Relaxed surfaces of Ga2IrO6 (Pnnm)

Miller indices refer to the conventional cell with roughly a = 4.6 Å, b = 5.2 Å, c = 8.4 Å. A slab's termination, or an adsorbate's site, needn't be the most stable one. Unless it was free, the lattice is the bulk crystal's, which may come from another functional.

A (100) slab (24 Ga, 12 Ir and 72 O atoms, net moment 1.1 μB), relaxed in r2SCAN:
108
Lattice="8.326 0 0 0 10.2792 0 0 0 27.6758" pbc="T T F"
O 2.815 4.14 7.17
O 5.511 4.14 7.17
O 4.163 6.764 7.206
O 2.82 9.24 7.196
O 5.506 9.24 7.196
O 4.163 1.677 7.301
Ir 4.163 5.057 7.978
Ir 4.163 10.155 8.044
Ga 2.733 2.57 8.455
Ga 5.593 2.57 8.455
Ga 2.691 7.728 8.473
Ga 5.635 7.728 8.473
O 2.772 0.817 9.144
O 5.554 0.817 9.144
O 2.749 5.973 9.114
O 5.577 5.973 9.114
O 4.163 3.526 9.27
O 4.163 8.603 9.274
O 1.351 3.421 9.351
O 6.975 3.421 9.351
O 1.337 8.586 9.397
O 6.989 8.586 9.397
O 0 6.069 9.493
O 0 0.837 9.582
Ga 1.611 0.007 10.425
Ga 6.715 0.007 10.425
Ga 1.596 5.128 10.384
Ga 6.73 5.128 10.384
Ir 0 2.55 10.469
Ir 0 7.691 10.498
O 0 4.264 11.31
O 0 9.309 11.425
O 1.402 1.707 11.49
O 6.924 1.707 11.49
O 1.4 6.815 11.48
O 6.926 6.815 11.48
O 4.163 1.629 11.744
O 2.795 4.295 11.652
O 5.531 4.295 11.652
O 2.769 9.421 11.66
O 5.557 9.421 11.66
O 4.163 6.883 11.841
Ir 4.163 0.008 12.7
Ga 2.567 2.566 12.734
Ga 5.759 2.566 12.734
Ir 4.163 5.134 12.695
Ga 2.579 7.711 12.695
Ga 5.747 7.711 12.695
O 4.163 3.402 13.567
O 4.163 8.662 13.652
O 2.791 0.883 13.76
O 5.535 0.883 13.76
O 2.801 5.972 13.752
O 5.525 5.972 13.752
O 1.349 3.427 13.935
O 6.977 3.427 13.935
O 1.382 8.564 13.907
O 6.944 8.564 13.907
O 0 6.071 14.022
O 0 0.837 14.12
Ga 1.595 10.27 14.927
Ga 6.731 10.27 14.927
Ir 0 2.568 15.003
Ga 1.586 5.136 14.992
Ga 6.74 5.136 14.992
Ir 0 7.705 14.963
O 0 4.312 15.862
O 0 9.332 15.914
O 1.369 1.732 16.031
O 6.957 1.732 16.031
O 1.395 6.847 16.009
O 6.931 6.847 16.009
O 2.768 4.243 16.199
O 5.558 4.243 16.199
O 4.163 6.744 16.246
O 2.759 9.423 16.183
O 5.567 9.423 16.183
O 4.163 1.701 16.377
Ir 4.163 5.125 17.185
Ga 2.554 7.72 17.242
Ga 5.772 7.72 17.242
Ir 4.163 10.266 17.205
Ga 2.566 2.564 17.3
Ga 5.76 2.564 17.3
O 4.163 8.553 18.092
O 4.163 3.508 18.192
O 2.809 0.853 18.324
O 5.517 0.853 18.324
O 2.824 6.023 18.277
O 5.502 6.023 18.277
O 0 0.96 18.407
O 0 6.032 18.401
O 1.389 8.528 18.524
O 6.937 8.528 18.524
O 1.416 3.407 18.57
O 6.91 3.407 18.57
Ga 1.429 0.001 19.219
Ga 6.897 0.001 19.219
Ga 1.473 5.162 19.205
Ga 6.853 5.162 19.205
Ir 0 7.588 19.626
Ir 0 2.49 19.706
O 0 9.389 20.37
O 1.349 1.569 20.509
O 6.977 1.569 20.509
O 0 4.196 20.476
O 1.343 6.676 20.477
O 6.983 6.676 20.477
